Relaxed structures from a DFT study of Zr vacancy in Zr2Si (I4/mcm)

They can include metastable forms and reference structures, such as a clean host or a free molecule. Learned potentials proposed many of the starting structures, and made any amorphous part.

A periodic cell (Si32Zr63), relaxed in r2SCAN:
95
Lattice="0 13.2574 0 -13.2574 0 0 -6.6287 6.6287 10.5964" pbc="T T T"
Zr -4.363 7.698 -0.001
Zr -2.264 12.214 -0.001
Si -9.92 3.313 1.311
Si -3.339 3.312 1.317
Si -13.253 6.629 1.326
Si -6.63 6.604 1.316
Si -9.939 9.946 1.322
Si -3.314 9.947 1.326
Si -13.254 13.261 1.322
Si -6.63 13.281 1.311
Zr -12.207 2.271 2.645
Zr -14.305 4.354 2.641
Zr -10.989 5.578 2.647
Zr -4.387 5.556 2.627
Zr -8.901 7.673 2.647
Zr -2.285 7.658 2.638
Zr -12.211 8.901 2.644
Zr -5.59 8.895 2.641
Zr -14.299 10.989 2.644
Zr -7.672 10.994 2.645
Zr -10.981 12.219 2.647
Zr -4.365 12.212 2.647
Zr -8.885 14.315 2.643
Zr -2.27 14.299 2.648
Zr -5.585 2.255 2.698
Zr -7.688 4.358 2.698
Si -9.943 3.31 3.979
Si -3.306 3.311 3.976
Si -13.259 6.627 3.965
Si -6.632 6.637 3.975
Si -9.94 9.943 3.972
Si -3.316 9.941 3.965
Si -13.257 13.26 3.972
Si -6.633 13.257 3.979
Zr -12.213 4.359 5.297
Zr -5.582 4.361 5.282
Zr -15.532 5.581 5.285
Zr -8.895 5.582 5.294
Zr -10.99 7.676 5.3
Zr -4.363 7.668 5.285
Zr -14.306 8.895 5.291
Zr -7.673 8.899 5.297
Zr -12.211 10.99 5.312
Zr -5.584 10.988 5.297
Zr -15.524 12.21 5.3
Zr -8.904 12.21 5.309
Zr -10.991 14.297 5.309
Zr -4.361 14.305 5.294
Zr -14.302 15.527 5.297
Zr -7.677 15.524 5.302
Si -13.262 6.628 6.615
Si -6.629 6.632 6.622
Si -16.572 9.939 6.615
Si -9.935 9.94 6.618
Si -13.261 13.266 6.618
Si -6.631 13.256 6.629
Si -16.569 16.572 6.622
Si -9.944 16.57 6.629
Zr -17.61 5.591 7.946
Zr -10.994 5.583 7.947
Zr -8.899 7.671 7.947
Zr -12.213 8.883 7.895
Zr -5.578 8.899 7.949
Zr -14.316 10.987 7.895
Zr -17.617 12.206 7.947
Zr -15.53 14.302 7.946
Zr -5.583 15.53 7.95
Zr -14.301 17.622 7.949
Zr -7.671 17.618 7.949
Zr -15.514 7.686 7.95
Zr -7.676 10.982 7.953
Zr -11.015 12.185 7.966
Zr -8.914 14.287 7.956
Zr -12.218 15.524 7.953
Si -6.626 6.633 9.272
Si -13.259 6.652 9.283
Si -16.549 9.942 9.283
Si -9.969 9.942 9.278
Si -13.259 13.233 9.277
Si -6.625 13.258 9.268
Si -16.568 16.575 9.271
Si -9.942 16.576 9.268
Zr -17.607 7.682 10.595
Zr -10.984 7.671 10.595
Zr -7.696 8.9 10.595
Zr -14.236 8.964 10.595
Zr -18.834 10.989 10.595
Zr -15.53 12.217 10.595
Zr -8.874 12.209 10.595
Zr -17.615 14.308 10.595
Zr -14.3 15.505 10.595
Zr -7.674 15.526 10.595
Zr -18.84 17.618 10.595
Zr -12.212 17.624 10.595
Zr -15.519 18.851 10.595
